Relaxed crystal structures

Y4Ni2TlGe4 (C2/m), relaxed in r2SCAN:
{"group": "C2/m", "cell": {"a": 15.607, "b": 4.216, "c": 7.064, "beta": 108.6}, "sites": [["Y", "4i", 0.3453, 0, 0.0621], ["Y", "4i", 0.4074, 0, 0.6106], ["Ni", "4i", 0.2148, 0, 0.649], ["Tl", "2a", 0, 0, 0], ["Ge", "4i", 0.0652, 0, 0.6583], ["Ge", "4i", 0.2091, 0, 0.283]]}

LiYNiSi (F-43m), relaxed in r2SCAN:
{"group": "F-43m", "cell": {"a": 6.208}, "sites": [["Y", "4a", 0, 0, 0], ["Si", "4b", 0.5, 0.5, 0.5], ["Ni", "4c", 0.25, 0.25, 0.25], ["Li", "4d", 0.75, 0.75, 0.75]]}

Y2Ni2Si (Immm), relaxed in r2SCAN:
{"group": "Immm", "cell": {"a": 8.509, "b": 5.201, "c": 4.015}, "sites": [["Y", "4f", 0.1941, 0.5, 0], ["Ni", "4h", 0, 0.2493, 0.5], ["Si", "2a", 0, 0, 0]]}

Y3NiAl2Si3 (Amm2), relaxed in r2SCAN:
{"group": "Amm2", "cell": {"a": 4.03, "b": 11.908, "c": 7.091}, "sites": [["Y", "2b", 0.5, 0, 0.598], ["Y", "4e", 0.5, 0.1922, 0.2182], ["Ni", "2b", 0.5, 0, -0.0163], ["Al", "4d", 0, 0.1209, 0.886], ["Si", "2a", 0, 0, 0.1904], ["Si", "4d", 0, 0.3273, 0.0228]]}

Y3Ni2Al2Si2 (Amm2), relaxed in r2SCAN:
{"group": "Amm2", "cell": {"a": 4.248, "b": 11.509, "c": 6.692}, "sites": [["Y", "2b", 0.5, 0, 0.598], ["Y", "4e", 0.5, 0.2015, 0.2179], ["Ni", "2b", 0.5, 0, -0.0084], ["Al", "4d", 0, 0.1145, 0.9155], ["Ni", "2a", 0, 0, 0.2621], ["Si", "4d", 0, 0.3395, 0.0015]]}

Y3NiZn3Si2 (P-62m), relaxed in r2SCAN:
{"group": "P-62m", "cell": {"a": 6.741, "c": 4.229}, "sites": [["Y", "3g", 0.5954, 0, 0.5], ["Zn", "3f", 0.2322, 0, 0], ["Ni", "1b", 0, 0, 0.5], ["Si", "2c", "1/3", "2/3", 0]]}

Li3Y3NiSi2 (P-62m), relaxed in r2SCAN:
{"group": "P-62m", "cell": {"a": 7.081, "c": 4.123}, "sites": [["Y", "3g", 0.5946, 0, 0.5], ["Li", "3f", 0.2423, 0, 0], ["Ni", "1b", 0, 0, 0.5], ["Si", "2c", "1/3", "2/3", 0]]}

Y6NiSi2 (P-62m), relaxed in r2SCAN:
{"group": "P-62m", "cell": {"a": 7.904, "c": 4.146}, "sites": [["Y", "3g", 0.5918, 0, 0.5], ["Y", "3f", 0.252, 0, 0], ["Ni", "1b", 0, 0, 0.5], ["Si", "2c", "1/3", "2/3", 0]]}
